Relaxed crystal structures

Ba12V4O19 (C2), relaxed in r2SCAN:
{"group": "C2", "cell": {"a": 10.258, "b": 11.915, "c": 10.276, "beta": 90.04}, "sites": [["Ba", "2a", 0, 0.2507, 0], ["Ba", "2a", 0, 0.7638, 0], ["Ba", "2b", 0, 0.245, 0.5], ["Ba", "2b", 0, 0.7642, 0.5], ["Ba", "4c", 0.0739, 0.004, 0.7526], ["Ba", "4c", 0.2426, 0.0023, 0.4271], ["Ba", "4c", 0.2487, 0.0032, 0.0723], ["Ba", "4c", 0.4287, 0.0013, 0.7607], ["V", "4c", 0.2504, 0.2525, 0.2527], ["V", "4c", 0.2478, 0.7526, 0.2529], ["O", "2a", 0, 0.0055, 0], ["O", "2a", 0, 0.481, 0], ["O", "2b", 0, -0.0081, 0.5], ["O", "4c", 0.1134, 0.1571, 0.2566], ["O", "4c", 0.3871, 0.1565, 0.254], ["O", "4c", 0.2371, 0.3499, 0.3871], ["O", "4c", 0.2599, 0.3464, 0.115], ["O", "4c", 0.1129, 0.85, 0.2455], ["O", "4c", 0.3853, 0.8467, 0.2686], ["O", "4c", 0.2462, 0.6546, 0.3874], ["O", "4c", 0.243, 0.6596, 0.1137]]}
